Relaxed surfaces of Sc9In3O2 (P-3m1)

Miller indices refer to the conventional cell with roughly a = 6.3 Å, c = 7.8 Å. A slab's termination, or an adsorbate's site, needn't be the most stable one. Unless it was free, the lattice is the bulk crystal's, which may come from another functional.

A (10-11) slab (6 In, 4 O and 18 Sc atoms, net moment 4.6 μB), relaxed in RPBE with the first 14 atoms held:
28
Lattice="6.4121 0 0 3.2061 9.6234 0 0 0 21.7406" pbc="T T F"
Sc 3.206 0.003 6.149
Sc 3.206 6.422 6.24
In 6.412 0.011 6.331
In 3.206 3.2 6.344
Sc 6.412 3.213 6.264
In 6.412 6.425 6.336
Sc 1.596 1.619 8.482
Sc 4.816 1.619 8.482
O 6.412 3.25 8.505
Sc 4.809 4.817 8.48
Sc 8.015 4.817 8.48
O 3.206 6.384 8.454
Sc 4.802 8.015 8.477
Sc 8.022 8.015 8.477
In 6.412 0.009 10.817
In 3.206 3.219 10.819
Sc 6.412 3.218 10.751
Sc 3.206 6.427 10.781
In 6.412 6.414 10.847
Sc 6.412 9.609 10.796
Sc 1.605 1.614 13.039
Sc 4.807 1.614 13.039
Sc 4.831 4.756 13.04
Sc 7.994 4.756 13.04
O 6.412 3.162 13.082
Sc 4.831 8.101 13.056
Sc 7.993 8.101 13.056
O 3.206 0.079 13.155

A (10-11) slab with N added as an adsorbate (6 In, 1 N, 4 O and 18 Sc atoms, net moment 2.6 μB), relaxed in RPBE with the first 14 atoms held:
29
Lattice="6.4121 0 0 3.2061 9.6234 0 0 0 21.7406" pbc="T T F"
O 3.206 0.078 6.125
Sc 1.607 1.615 6.236
Sc 4.805 1.615 6.236
O 6.412 3.164 6.186
Sc 4.83 4.765 6.247
Sc 7.994 4.765 6.247
Sc 4.832 8.1 6.238
Sc 7.992 8.1 6.238
Sc 3.206 0.011 8.482
In 6.412 0.006 8.494
In 3.206 3.215 8.493
Sc 6.412 3.215 8.493
Sc 3.206 6.419 8.505
In 6.412 6.423 8.493
N 3.206 0.005 10.733
O 6.412 3.214 10.735
Sc 1.62 1.591 10.781
Sc 4.792 1.591 10.781
Sc 4.808 4.82 10.799
Sc 8.016 4.82 10.799
O 3.206 6.429 10.763
Sc 4.826 8.049 10.784
Sc 7.998 8.049 10.784
In 6.412 0.014 12.911
In 3.206 3.224 12.914
In 6.412 6.414 12.919
Sc 3.206 0.009 12.954
Sc 6.412 3.215 12.993
Sc 3.206 6.428 13.006

A (0001) slab (6 In, 4 O and 18 Sc atoms, net moment 5.4 μB), relaxed in r2SCAN with the first 9 atoms held:
28
Lattice="6.3211 0 0 -3.1606 5.4742 0 0 0 29.0566" pbc="T T F"
Sc 1.579 0.912 13.862
Sc 4.742 0.912 13.862
In 0 3.649 13.856
Sc 3.161 3.651 13.862
O 3.161 1.825 15.195
In 0 0 16.44
Sc 3.161 0 16.44
Sc -1.58 2.737 16.44
Sc 1.58 2.737 16.44
O 3.161 1.825 7.844
Sc -1.572 2.742 8.596
Sc 1.572 2.742 8.596
Sc 0 5.465 8.596
In 0 0 8.716
O 0 3.649 9.922
Sc 0 1.836 11.255
In 3.161 1.825 11.291
Sc -1.571 4.556 11.255
Sc 1.571 4.556 11.255
O 0 3.649 17.679
Sc 0 1.837 19.029
In 3.161 1.825 19.04
Sc -1.57 4.556 19.029
Sc 1.57 4.556 19.029
In 0 3.649 21.579
Sc 1.6 0.924 21.651
Sc 4.721 0.924 21.651
Sc 3.161 3.627 21.651

A (10-11) slab (9 In, 6 O and 27 Sc atoms, net moment 11.3 μB), relaxed in r2SCAN with the first 14 atoms held:
42
Lattice="6.3211 0 0 3.1606 9.484 0 0 0 26.1035" pbc="T T F"
Sc 1.582 1.585 11.949
Sc 4.74 1.585 11.949
Sc 4.741 4.744 11.946
Sc 7.901 4.744 11.946
O 3.161 6.288 11.92
Sc 4.742 7.903 11.944
Sc 7.9 7.903 11.944
O 6.321 3.201 11.973
In 0 0.001 14.18
Sc 3.161 0.007 14.182
In 3.161 3.165 14.182
Sc 6.321 3.165 14.182
Sc 3.161 6.322 14.181
In 6.321 6.328 14.183
O 6.321 9.402 7.417
Sc 1.582 1.528 7.473
Sc 4.739 1.528 7.473
Sc 4.744 4.801 7.484
Sc 7.898 4.801 7.484
O 3.161 6.422 7.464
Sc 4.745 7.913 7.492
Sc 7.898 7.913 7.492
In 3.161 3.171 9.644
Sc 3.161 0.02 9.732
In 6.321 0.003 9.698
Sc 6.321 3.166 9.69
Sc 3.161 6.319 9.722
In 6.321 6.328 9.695
O 3.161 0.023 16.441
Sc 1.577 1.581 16.449
Sc 4.744 1.581 16.449
O 6.321 3.142 16.407
Sc 4.747 4.747 16.461
Sc 7.895 4.747 16.461
Sc 4.738 7.905 16.467
Sc 7.904 7.905 16.467
In 6.321 0.002 18.548
In 3.161 3.172 18.534
In 6.321 6.324 18.564
Sc 3.161 0.006 18.662
Sc 6.321 3.162 18.651
Sc 3.161 6.328 18.814

A (02-21) slab (12 In, 8 O and 36 Sc atoms, net moment 19.7 μB), relaxed in r2SCAN:
56
Lattice="6.3211 0 0 -3.1606 16.4282 0 0 0 25.1926" pbc="T T F"
O 3.161 1.765 7.834
Sc 1.568 0.858 8.594
Sc 4.753 0.858 8.594
Sc 3.161 3.6 8.59
In 0 3.669 8.72
Sc 1.58 6.411 8.744
Sc 4.741 6.411 8.744
In 3.161 9.157 8.748
Sc -1.569 11.854 8.744
Sc 1.569 11.854 8.744
In 0 14.549 8.71
Sc 3.161 14.57 8.677
Sc 0 9.191 8.765
O 0 0 9.962
O 0 10.944 10.101
Sc 0 1.814 11.212
In 3.161 1.813 11.272
Sc 1.588 4.55 11.255
Sc 4.733 4.55 11.255
In 0 7.314 11.314
Sc 3.161 7.325 11.303
In 3.161 12.782 11.302
Sc -1.575 15.517 11.265
Sc 1.575 15.517 11.265
Sc -1.582 10.058 11.355
Sc 1.582 10.058 11.355
Sc 0 12.788 11.356
O 0 3.587 12.562
O 3.161 9.187 12.63
Sc 1.579 2.717 13.838
Sc 4.742 2.717 13.838
Sc 0 16.415 13.836
Sc 0 5.449 13.89
In 3.161 5.461 13.879
Sc -1.572 8.224 13.938
Sc 1.572 8.224 13.938
In 0 10.961 13.92
Sc -1.575 13.685 13.928
Sc 1.575 13.685 13.928
In 3.161 16.42 13.891
Sc 3.161 10.961 13.981
O 3.161 1.831 15.092
O 3.161 12.774 15.231
Sc 1.592 0.92 16.449
Sc 4.729 0.92 16.449
In 0 3.617 16.444
Sc 3.161 3.583 16.427
Sc 1.581 6.363 16.448
Sc 4.74 6.363 16.448
In 3.161 9.105 16.472
Sc 3.161 14.633 16.516
In 0 14.654 16.482
Sc 0 9.174 16.603
Sc -1.592 11.917 16.599
Sc 1.592 11.917 16.599
O 0 11.009 17.358

A (01-11) slab (9 In, 6 O and 27 Sc atoms, net moment 11.9 μB), relaxed in r2SCAN with the first 14 atoms held:
42
Lattice="6.3211 0 0 -3.1606 9.484 0 0 0 27.567" pbc="T T F"
Sc 0 3.16 11.92
In 3.161 3.16 11.92
Sc 1.582 0.528 12.664
Sc 4.74 0.528 12.664
O 0 5.23 12.691
Sc 0 7.372 13.413
In 3.161 7.377 13.409
Sc 1.58 4.74 14.155
Sc 4.741 4.74 14.155
In 0 2.102 14.902
Sc 3.161 2.107 14.897
O 3.161 4.249 15.619
Sc -1.579 8.951 15.647
Sc 1.579 8.951 15.647
Sc 3.161 0.199 7.426
In 3.161 9.394 7.547
Sc -1.569 6.89 8.204
Sc 1.569 6.89 8.204
O 3.161 1.999 8.42
Sc 3.161 4.101 8.808
In 0 4.255 8.959
Sc 1.527 1.593 9.659
Sc 4.794 1.593 9.659
In 0 8.419 10.426
Sc 3.161 8.426 10.441
Sc -1.583 5.755 11.145
Sc 1.583 5.755 11.145
O 0 1.08 11.172
In 0 6.322 16.403
Sc 3.161 6.339 16.441
Sc 1.58 3.717 17.148
Sc 4.741 3.717 17.148
O 3.161 8.394 17.217
Sc 0 1.078 17.792
In 3.161 1.057 17.857
Sc -1.602 7.977 18.767
Sc 1.602 7.977 18.767
In 3.161 5.196 19.386
Sc 0 5.291 19.497
O 0 7.272 19.708
Sc 1.615 2.516 20.055
Sc 4.706 2.516 20.055

A (20-21) slab (12 In, 8 O and 36 Sc atoms, net moment 17.7 μB), relaxed in r2SCAN:
56
Lattice="6.3211 0 0 3.1606 16.4282 0 0 0 24.3661" pbc="T T F"
Sc 3.161 1.016 7.364
In 6.321 1.216 7.576
Sc 4.681 9.326 7.568
Sc 7.961 9.326 7.568
O 3.161 7.764 7.916
Sc 3.161 14.602 8.262
Sc 1.589 6.379 8.386
Sc 4.732 6.379 8.386
In 6.321 14.651 8.406
O 6.321 4.961 8.845
Sc 1.579 3.37 9.074
Sc 4.742 3.37 9.074
In 3.161 11.534 9.123
Sc 6.321 11.701 9.055
Sc 1.561 0.316 9.996
Sc 4.76 0.316 9.996
Sc 3.161 8.51 10.118
In 6.321 8.508 10.058
O 3.161 15.178 10.42
Sc 4.729 13.69 10.833
Sc 7.913 13.69 10.833
In 3.161 5.472 10.921
Sc 6.321 5.441 10.979
O 6.321 12.209 11.258
Sc 3.161 2.478 11.749
Sc 4.761 10.66 11.707
Sc 7.881 10.66 11.707
In 6.321 2.441 11.752
Sc 3.161 15.78 12.617
In 6.321 15.817 12.614
Sc 1.56 7.598 12.659
Sc 4.761 7.598 12.659
O 6.321 6.048 13.108
In 3.161 12.786 13.445
Sc 6.321 12.817 13.387
Sc 1.592 4.568 13.533
Sc 4.729 4.568 13.533
O 3.161 3.08 13.946
Sc 3.161 9.747 14.248
In 6.321 9.749 14.309
Sc 1.599 1.514 14.37
Sc 4.722 1.514 14.37
In 3.161 6.724 15.243
Sc 6.321 6.556 15.312
Sc 4.742 14.888 15.293
Sc 7.9 14.888 15.293
O 6.321 13.297 15.521
In 6.321 3.607 15.96
Sc 4.732 11.879 15.98
Sc 7.91 11.879 15.98
Sc 3.161 3.656 16.104
O 3.161 10.494 16.45
In 3.161 0.614 16.79
Sc 4.681 8.932 16.798
Sc 7.961 8.932 16.798
Sc 6.321 0.814 17.002

A (02-21) slab (12 In, 8 O and 36 Sc atoms, net moment 19.4 μB), relaxed in r2SCAN with the first 28 atoms held:
56
Lattice="6.3211 0 0 -3.1606 16.4282 0 0 0 23.95" pbc="T T F"
Sc 0 1.824 10.033
In 3.161 1.824 10.033
Sc 1.582 4.559 10.034
Sc 4.74 4.559 10.034
In 0 7.297 10.034
Sc 3.161 7.303 10.031
Sc -1.58 10.038 10.033
Sc 1.58 10.038 10.033
Sc 0 12.774 10.036
In 3.161 12.779 10.032
Sc -1.579 15.518 10.033
Sc 1.579 15.518 10.033
O 0 3.607 11.339
O 3.161 9.168 11.308
Sc 3.161 0.001 12.611
Sc 1.58 2.736 12.614
Sc 4.741 2.736 12.614
Sc 0 5.472 12.616
In 3.161 5.477 12.613
Sc -1.579 8.216 12.613
Sc 1.579 8.216 12.613
In 0 10.95 12.614
Sc 3.161 10.95 12.614
Sc -1.579 13.685 12.614
Sc 1.579 13.685 12.614
In 3.161 16.424 12.615
O 3.161 1.866 13.889
O 3.161 12.733 13.919
Sc 1.541 0.87 7.439
Sc 4.78 0.87 7.439
In 3.161 9.146 7.441
Sc 0 9.186 7.44
Sc -1.565 11.857 7.445
Sc 1.565 11.857 7.445
In 0 14.599 7.429
Sc 3.161 14.611 7.432
In 0 3.624 7.459
Sc 3.161 3.62 7.47
Sc 1.574 6.388 7.477
Sc 4.747 6.388 7.477
O 0 0.017 8.77
O 0 10.93 8.782
In 3.161 9.116 15.139
Sc 1.589 0.911 15.203
Sc 4.732 0.911 15.203
In 0 3.615 15.157
In 0 14.639 15.196
Sc 3.161 14.611 15.213
Sc 3.161 3.6 15.275
Sc 1.592 6.354 15.29
Sc 4.729 6.354 15.29
Sc 0 9.167 15.287
Sc -1.595 11.895 15.276
Sc 1.595 11.895 15.276
O 0 10.994 16.042
O 3.161 5.428 16.063

A (10-10) slab (12 In, 8 O and 36 Sc atoms, net moment 19.7 μB), relaxed in r2SCAN:
56
Lattice="6.3211 0 0 0 15.4893 0 0 0 25.8485" pbc="T T F"
Sc 1.498 15.457 7.517
Sc 4.823 15.457 7.517
Sc 3.161 2.505 8.347
Sc 3.161 10.107 8.349
In 0 2.513 8.386
In 0 10.438 8.456
O 0 14.269 8.519
O 0 6.283 8.736
Sc 1.564 5.163 9.174
Sc 4.757 5.163 9.174
Sc 1.584 12.877 9.214
Sc 4.737 12.877 9.214
Sc 0 7.808 10.017
In 3.161 7.682 10.198
In 3.161 15.47 10.202
Sc 0 15.468 10.304
Sc 1.587 10.32 11.047
Sc 4.734 10.32 11.047
Sc 1.579 2.574 11.075
Sc 4.742 2.574 11.075
In 0 5.135 12.027
Sc 3.161 5.177 11.971
O 0 8.987 11.965
In 0 12.906 12.048
Sc 3.161 12.94 12.007
O 0 1.258 12.063
Sc 1.565 7.73 12.854
Sc 4.756 7.73 12.854
Sc 1.595 0.015 12.995
Sc 4.726 0.015 12.995
In 3.161 2.609 13.822
O 3.161 6.486 13.786
Sc 0 10.294 13.842
In 3.161 10.328 13.801
Sc 0 2.567 13.877
O 3.161 14.247 13.884
Sc 1.582 5.171 14.774
Sc 4.739 5.171 14.774
Sc 1.573 12.914 14.801
Sc 4.748 12.914 14.801
Sc 3.161 7.766 15.544
In 0 7.764 15.647
In 0 0.062 15.65
Sc 3.161 15.426 15.831
Sc 1.577 10.357 16.634
Sc 4.744 10.357 16.634
Sc 1.597 2.582 16.674
Sc 4.724 2.582 16.674
O 3.161 1.462 17.112
O 3.161 8.965 17.329
In 3.161 12.796 17.393
Sc 0 5.239 17.501
In 3.161 5.232 17.462
Sc 0 13.127 17.5
Sc 1.662 7.777 18.331
Sc 4.659 7.777 18.331

A (11-20) slab (12 In, 8 O and 36 Sc atoms, net moment 18 μB), relaxed in r2SCAN:
56
Lattice="7.7447 0 0 0 10.9485 0 0 0 27.5422" pbc="T T F"
Sc 5.071 10.046 7.504
Sc 2.404 0.926 7.582
Sc 7.732 8.211 7.585
Sc 5.26 1.985 8.9
Sc 7.726 5.385 8.868
In 5.194 7.362 9.047
In 2.623 3.589 9.082
O 1.151 7.296 9.099
Sc 2.545 9.097 9.093
In 7.709 10.895 9.051
O 6.516 3.679 9.238
Sc 2.56 6.317 10.416
Sc 0.082 2.701 10.533
Sc 2.645 0.903 10.622
Sc 5.195 4.607 10.572
Sc 5.21 10.085 10.616
Sc 7.729 8.159 10.693
O 1.272 1.802 12.19
In 5.186 1.834 12.181
Sc 2.595 3.64 12.194
In 0.016 5.469 12.18
Sc 5.149 7.313 12.179
In 2.592 9.121 12.194
O 6.505 9.137 12.229
Sc 0.028 10.94 12.217
Sc 7.733 2.745 13.72
Sc 5.17 4.583 13.749
Sc 2.574 6.401 13.709
Sc 2.574 0.927 13.833
Sc 7.733 8.219 13.822
Sc 5.17 10.057 13.793
In 2.592 3.646 15.348
O 6.505 3.663 15.313
Sc 0.028 5.465 15.325
Sc 2.595 9.114 15.348
Sc 5.149 1.839 15.363
O 1.272 7.277 15.352
In 5.186 7.308 15.361
In 0.016 10.943 15.362
Sc 7.729 2.684 16.85
Sc 5.21 4.611 16.927
Sc 2.645 6.378 16.92
Sc 0.082 8.175 17.009
Sc 5.195 10.081 16.97
Sc 2.56 0.843 17.126
O 6.516 9.153 18.304
O 1.151 1.821 18.443
Sc 2.545 3.623 18.449
In 5.194 1.888 18.495
In 7.709 5.42 18.491
In 2.623 9.063 18.46
Sc 5.26 7.459 18.642
Sc 7.726 10.86 18.674
Sc 7.732 2.736 19.957
Sc 5.071 4.572 20.038
Sc 2.404 6.4 19.961

A (10-12) slab (12 In, 8 O and 36 Sc atoms, net moment 17.9 μB), relaxed in r2SCAN with the first 24 atoms held:
56
Lattice="6.3211 0 0 0 13.4108 0 0 0 27.0154" pbc="T T F"
Sc 1.579 3.728 11.141
Sc 4.742 3.728 11.141
O 3.161 5.243 11.702
In 0 11.924 11.668
Sc 3.161 11.919 11.663
Sc 1.58 6.707 12.192
Sc 4.741 6.707 12.192
Sc 0 1.495 12.721
In 3.161 1.49 12.716
O 0 8.171 12.682
Sc 1.582 9.686 13.243
Sc 4.74 9.686 13.243
In 0 4.472 13.773
Sc 3.161 4.472 13.773
Sc 1.582 12.669 14.303
Sc 4.74 12.669 14.303
Sc 0 7.45 14.825
In 3.161 7.455 14.829
O 0 0.774 14.863
Sc 1.58 2.238 15.353
Sc 4.741 2.238 15.353
O 3.161 3.702 15.843
In 0 10.432 15.878
Sc 3.161 10.437 15.882
Sc 3.161 0.099 7.501
In 0 0.005 7.593
Sc 1.523 8.201 8.1
Sc 4.798 8.201 8.1
Sc 0 3.058 8.361
In 3.161 2.93 8.616
O 0 9.72 8.599
Sc 1.562 11.201 8.955
Sc 4.759 11.201 8.955
Sc 3.161 5.812 9.483
O 3.161 12.637 9.517
In 0 5.974 9.561
Sc 1.577 0.761 10.067
Sc 4.744 0.761 10.067
In 3.161 8.921 10.597
Sc 0 8.978 10.659
Sc 1.572 5.212 16.445
Sc 4.749 5.212 16.445
In 3.161 0.01 16.942
Sc 0 13.385 16.894
Sc 1.581 8.217 17.595
Sc 4.74 8.217 17.595
In 0 2.895 17.972
Sc 3.161 3.065 18.045
O 3.161 9.769 17.994
Sc 1.575 11.161 18.502
Sc 4.746 11.161 18.502
In 3.161 5.978 18.916
O 0 12.544 19
Sc 0 5.724 19.111
Sc 1.51 0.674 19.476
Sc 4.811 0.674 19.476

A (0001) slab (6 In, 4 O and 18 Sc atoms, net moment 7.9 μB), relaxed in r2SCAN:
28
Lattice="6.3211 0 0 -3.1606 5.4742 0 0 0 27.8137" pbc="T T F"
Sc 1.601 0.924 7.44
Sc 4.72 0.924 7.44
In 0 3.649 7.435
Sc 3.161 3.626 7.44
O 3.161 1.825 8.792
In 0 0 9.993
Sc 3.161 0.002 10.037
Sc 1.582 2.736 10.037
Sc 4.739 2.736 10.037
O 0 3.649 11.286
Sc 0 1.817 12.619
In 3.161 1.825 12.617
Sc -1.587 4.566 12.619
Sc 1.587 4.566 12.619
Sc 1.574 0.909 15.195
Sc 4.747 0.909 15.195
In 0 3.649 15.197
Sc 3.161 3.657 15.195
O 3.161 1.825 16.528
In 0 0 17.82
Sc -1.578 2.738 17.777
Sc 1.578 2.738 17.777
Sc 0 5.472 17.777
O 0 3.649 19.021
Sc 0 1.848 20.374
In 3.161 1.825 20.379
Sc -1.56 4.55 20.374
Sc 1.56 4.55 20.374

A (01-13) slab (15 In, 10 O and 45 Sc atoms, net moment 16.3 μB), relaxed in r2SCAN with the first 28 atoms held:
70
Lattice="6.3211 0 0 -3.1606 18.1572 0 0 0 26.1882" pbc="T T F"
O 0 2.77 10.914
Sc -1.579 11.827 10.958
Sc 1.579 11.827 10.958
Sc 0 0.549 11.341
In 3.161 0.548 11.347
Sc 1.58 7.427 11.733
Sc 4.741 7.427 11.733
In 0 14.306 12.12
Sc 3.161 14.304 12.126
Sc 1.582 3.027 12.509
Sc 4.74 3.027 12.509
O 3.161 12.084 12.553
In 0 9.903 12.901
Sc 3.161 9.903 12.901
O 3.161 7.721 13.249
Sc -1.582 16.778 13.293
Sc 1.582 16.778 13.293
In 0 5.499 13.682
Sc 3.161 5.501 13.676
Sc -1.58 12.378 14.068
Sc 1.58 12.378 14.068
In 0 1.1 14.455
Sc 3.161 1.099 14.461
Sc 1.579 7.978 14.844
Sc 4.742 7.978 14.844
O 0 17.036 14.888
Sc 0 14.854 15.236
In 3.161 14.854 15.236
Sc 3.161 4.206 7.446
In 0 4.466 7.551
Sc -1.601 11.179 7.916
Sc 1.601 11.179 7.916
O 3.161 2.164 8.067
Sc 0 18.129 8.107
In -3.161 18.154 8.346
Sc 1.556 6.853 8.569
Sc 4.765 6.853 8.569
Sc 0 13.906 8.847
O 0 16.104 8.779
In 3.161 13.658 9.02
Sc 1.541 2.411 9.354
Sc 4.78 2.411 9.354
In 3.161 9.301 9.78
Sc 0 9.318 9.874
Sc -1.613 16.233 10.083
Sc 1.613 16.233 10.083
O 0 7.114 10.207
In 3.161 4.969 10.535
Sc 0 4.943 10.556
Sc 1.569 3.572 15.618
Sc 4.752 3.572 15.618
O 0 12.674 15.598
Sc 0 10.456 15.948
In 3.161 10.48 16.052
Sc -1.53 17.358 16.445
Sc 1.53 17.358 16.445
Sc 0 6.081 16.745
In 3.161 6.079 16.843
O 0 3.799 17.174
Sc -1.558 12.943 17.227
Sc 1.558 12.943 17.227
In 3.161 1.735 17.611
Sc 0 1.562 17.678
O 3.161 17.565 17.727
Sc 1.604 8.585 17.957
Sc 4.717 8.585 17.957
In 0 15.33 18.249
Sc 3.161 15.559 18.363
Sc 1.544 4.151 18.664
Sc 4.777 4.151 18.664

A (11-22) slab (15 In, 10 O and 45 Sc atoms, net moment 21.4 μB), relaxed in r2SCAN with the first 25 atoms held:
70
Lattice="9.9968 0 0 0 10.9485 0 0 0 27.1407" pbc="T T F"
Sc 1.004 2.737 11.528
Sc 1.004 8.211 11.528
In 4.005 3.649 11.938
Sc 4 9.125 11.934
O 9.036 9.124 11.965
Sc 7.005 4.563 12.345
Sc 7.004 10.037 12.347
Sc 0.005 0 12.752
In 0.005 5.474 12.752
Sc 3.002 0.912 13.157
Sc 3 6.386 13.159
O 0.969 1.825 13.54
Sc 6.005 1.823 13.57
In 6.001 7.299 13.566
Sc 9.002 2.737 13.976
Sc 9.002 8.211 13.976
O 7.038 3.649 14.413
Sc 2.002 3.651 14.382
In 2.007 9.124 14.386
Sc 5.005 4.563 14.796
Sc 5.007 10.037 14.794
In 8.003 0 15.201
Sc 8.003 5.474 15.201
Sc 1.002 0.912 15.608
Sc 1.003 6.386 15.606
Sc 0.83 10.02 7.511
Sc 3.996 0.081 7.893
In 4.136 5.472 8.023
Sc 6.973 6.656 8.209
Sc 6.946 0.886 8.263
Sc 0.036 1.83 8.726
In 9.985 7.334 8.735
O 4.992 1.806 8.765
Sc 3.063 2.806 9.008
Sc 3.017 8.182 9.008
Sc 6.039 3.657 9.396
In 5.955 9.199 9.521
O 1.068 3.587 9.551
Sc 9.032 4.582 9.818
Sc 8.944 9.994 9.884
Sc 1.999 5.472 10.161
In 1.983 10.94 10.283
Sc 4.998 6.412 10.669
Sc 4.989 0.9 10.771
In 8.008 1.833 11.097
O 2.96 7.302 11.086
Sc 8.005 7.281 11.113
In 3.982 1.819 16.034
Sc 4.033 7.29 16.005
O 8.98 7.271 16.005
Sc 6.984 2.733 16.368
Sc 7.001 8.189 16.425
Sc 9.97 9.131 16.798
In 0.001 3.65 16.861
O 5.026 9.114 16.869
Sc 3.022 10.08 17.315
Sc 2.951 4.66 17.55
In 6.048 5.446 17.661
Sc 6.023 10.924 17.689
Sc 8.956 0.862 18.036
Sc 9.064 6.446 18.13
O 6.977 1.843 18.325
In 2.037 7.412 18.346
Sc 1.893 1.842 18.581
Sc 5.018 8.167 18.826
Sc 5.062 2.723 18.878
O 3.166 3.296 19.033
Sc 7.995 3.548 19.188
In 7.939 9.125 19.157
Sc 0.818 9.703 19.68
